Relaxed point defects in Ag2SiSeS2 (Imm2)

Each is one defect in a periodic cell, named by the atoms that it adds and removes. Nearby atoms may have rearranged, and its site needn't be the most stable one. Unless it was free, the lattice is the bulk crystal's, which may come from another functional.

One Ag vacancy (Ag23S24Se12Si12), relaxed in r2SCAN+rVV10:
71
Lattice="0 0 12.1947 -11.2506 0 -6.0973 0 -11.6239 6.0973" pbc="T T T"
Ag -9.315 -1.885 -3.069
S -9.392 -3.983 -1.704
Ag -7.542 -3.932 0.017
Si -3.734 -0.019 0.261
S -7.479 -1.78 1.345
S -3.777 -1.818 1.317
S -7.595 -9.902 1.408
S 0 -1.63 1.399
Se -7.507 -5.877 1.853
Se -3.742 -5.841 1.87
Ag -9.71 -9.663 2.938
Ag -5.668 -9.607 2.986
Ag -9.379 -2.008 2.998
Ag -1.935 -1.885 3.028
Ag -5.61 -1.897 3.078
Si -9.425 -5.856 3.313
Si -5.627 -5.812 3.334
Si -1.851 -5.807 3.365
S -9.385 -7.631 4.421
S -9.412 -4.075 4.405
S -5.613 -4.03 4.418
S -1.858 -3.983 4.394
S -5.594 -7.578 4.454
S -1.666 -7.486 4.551
Se -9.351 -0.039 4.83
Se -9.385 -11.568 4.891
Se -5.636 -11.558 4.897
Ag -3.634 -7.874 6.026
Ag -7.509 -7.776 6.09
Ag 0 -4.052 6.146
Ag -7.524 -3.952 6.071
Ag -3.708 -3.932 6.114
Si 0 -11.531 6.308
Si -7.51 -11.608 6.386
Si -7.517 -0.019 6.358
Si 0 -0.014 6.391
S 0 -9.614 7.071
S -7.473 -1.818 7.414
S -3.772 -1.78 7.443
S 0 -1.834 7.408
S -3.656 -9.902 7.506
S -7.53 -9.848 7.51
Se 0 -6.022 7.904
Se -3.744 -5.877 7.95
Se -7.508 -5.841 7.967
Ag -1.541 -9.663 9.036
Ag -5.582 -9.607 9.084
Ag -1.872 -2.008 9.095
Ag -5.64 -1.897 9.175
Ag -9.374 -9.515 9.25
Si -1.826 -5.856 9.41
Si -5.624 -5.812 9.432
Si -9.399 -5.807 9.462
S -1.866 -7.631 10.518
S -1.838 -4.075 10.503
S -5.637 -4.03 10.515
S -5.657 -7.578 10.551
S -9.585 -7.486 10.649
Se -1.9 -0.039 10.927
Se -5.615 -11.558 10.994
Se -1.866 -11.568 10.988
Ag -7.616 -7.874 12.123
Ag -3.741 -7.776 12.188
Ag -3.727 -3.952 12.168
Ag 0 -7.795 12.252
Ag 0 -3.738 12.251
Si -3.74 -11.608 12.483
S 0 -9.895 13.635
S -3.721 -9.848 13.607
Se 0 -5.772 14.025
Ag -1.877 -9.515 15.348
